Relaxed surfaces of TiCuGe (I4/mmm)

Miller indices refer to the conventional cell with roughly a = 3.6 Å, c = 13.1 Å. A slab's termination, or an adsorbate's site, needn't be the most stable one. Unless it was free, the lattice is the bulk crystal's, which may come from another functional.

A (001) slab (4 Cu, 4 Ge and 4 Ti atoms), relaxed in RPBE:
12
Lattice="3.693 0 0 0 3.693 0 0 0 25.9193" pbc="T T F"
Ti 0 0 7.54
Ge 1.847 1.847 7.586
Cu 1.847 0 9.614
Cu 0 1.847 9.614
Ge 1.847 1.847 11.42
Ti 0 0 11.876
Ti 1.847 1.847 14.043
Ge 0 0 14.499
Cu 1.847 0 16.306
Cu 0 1.847 16.306
Ge 0 0 18.333
Ti 1.847 1.847 18.38

A (001) slab with H added as an adsorbate (16 Cu, 16 Ge, 1 H and 16 Ti atoms), relaxed in RPBE with the first 24 atoms held:
49
Lattice="7.386 0 0 0 7.386 0 0 0 25.9193" pbc="T T F"
Ti 0 0 6.29
Ti 3.693 0 6.29
Ge 1.847 1.847 6.336
Ge 5.54 1.847 6.336
Ti 0 3.693 6.29
Ti 3.693 3.693 6.29
Ge 1.847 5.54 6.336
Ge 5.54 5.54 6.336
Cu 1.847 0 8.364
Cu 5.54 0 8.364
Cu 0 1.847 8.364
Cu 3.693 1.847 8.364
Cu 1.847 3.693 8.364
Cu 5.54 3.693 8.364
Cu 0 5.54 8.364
Cu 3.693 5.54 8.364
Ge 1.847 1.847 10.17
Ge 5.54 1.847 10.17
Ge 1.847 5.54 10.17
Ge 5.54 5.54 10.17
Ti 0 0 10.626
Ti 3.693 0 10.626
Ti 0 3.693 10.626
Ti 3.693 3.693 10.626
Ti 1.85 1.847 12.794
Ti 5.536 1.847 12.794
Ti 1.85 5.54 12.792
Ti 5.536 5.54 12.792
Ge 0 0.006 13.25
Ge 0 3.687 13.25
Ge 3.693 0.006 13.261
Ge 3.693 3.687 13.261
Cu 0 5.54 14.992
Cu 1.873 0.021 15.053
Cu 5.513 0.021 15.053
Cu 0 1.847 15.051
Cu 3.693 1.847 15.131
Cu 1.873 3.672 15.053
Cu 5.513 3.672 15.053
Cu 3.693 5.54 15.054
Ge 0 3.791 16.9
Ge 0 7.288 16.9
Ge 3.693 0.055 17.115
Ge 3.693 3.638 17.115
Ti 1.892 5.54 17.115
Ti 5.494 5.54 17.115
Ti 1.703 1.847 17.26
Ti 5.683 1.847 17.26
H 0 1.847 18.306

A (001) slab with H added as an adsorbate (16 Cu, 16 Ge, 1 H and 16 Ti atoms), relaxed in RPBE with the first 24 atoms held:
49
Lattice="7.386 0 0 0 7.386 0 0 0 25.9193" pbc="T T F"
Ti 0 0 6.29
Ti 3.693 0 6.29
Ge 1.847 1.847 6.336
Ge 5.54 1.847 6.336
Ti 0 3.693 6.29
Ti 3.693 3.693 6.29
Ge 1.847 5.54 6.336
Ge 5.54 5.54 6.336
Cu 1.847 0 8.364
Cu 5.54 0 8.364
Cu 0 1.847 8.364
Cu 3.693 1.847 8.364
Cu 1.847 3.693 8.364
Cu 5.54 3.693 8.364
Cu 0 5.54 8.364
Cu 3.693 5.54 8.364
Ge 1.847 1.847 10.17
Ge 5.54 1.847 10.17
Ge 1.847 5.54 10.17
Ge 5.54 5.54 10.17
Ti 0 0 10.626
Ti 3.693 0 10.626
Ti 0 3.693 10.626
Ti 3.693 3.693 10.626
Ti 1.847 1.847 12.781
Ti 5.54 1.847 12.794
Ti 1.847 5.54 12.794
Ti 5.54 5.54 12.792
Ge 0.002 0.002 13.257
Ge 3.691 0.002 13.257
Ge 0.002 3.691 13.257
Ge 3.691 3.691 13.257
Cu 3.698 1.847 15.063
Cu 7.381 1.847 15.063
Cu 1.847 3.698 15.063
Cu 5.54 3.695 15.058
Cu 3.695 5.54 15.058
Cu 7.384 5.54 15.058
Cu 1.847 7.381 15.063
Cu 5.54 7.384 15.058
Ge 3.696 3.696 17.041
Ge 7.383 3.696 17.041
Ge 3.696 7.383 17.041
Ge 7.383 7.383 17.041
Ti 5.54 1.847 17.145
Ti 1.847 5.54 17.145
Ti 5.54 5.54 17.139
Ti 1.847 1.847 17.301
H 1.847 1.847 19.052
